Relaxed structures: SrSnO3/YScO3 on YScO3(001)

Each layer is strained to the substrate's lattice, and an alloy is one ordered cell. In a superlattice, the layers' middles were held while the interfaces relaxed.

Bulk SrSnO3, strained in its (001) plane, started from a⁻a⁻c⁺ tilts (SrSnO3), relaxed in r2SCAN:
{"group": "Pnma", "cell": {"a": 5.574, "b": 8.286, "c": 5.574}, "sites": [["O", "4c", 0.0086, 0.25, 0.0516], ["O", "8d", 0.2022, 0.0275, 0.702], ["Sn", "4a", 0, 0, 0], ["Sr", "4c", 0.0254, 0.75, 0.4961]]}

Bulk YScO3, strained in its (001) plane, started from a⁻a⁻c⁻ tilts (YScO3), relaxed in r2SCAN:
{"group": "C2/c", "cell": {"a": 9.803, "b": 5.574, "c": 5.574, "beta": 124.63}, "sites": [["O", "4e", 0, 0.3856, 0.25], ["O", "8f", 0.1726, 0.0002, 0.1724], ["Sc", "4d", 0.25, 0.25, 0.5], ["Y", "4e", 0, 0.2168, 0.75]]}
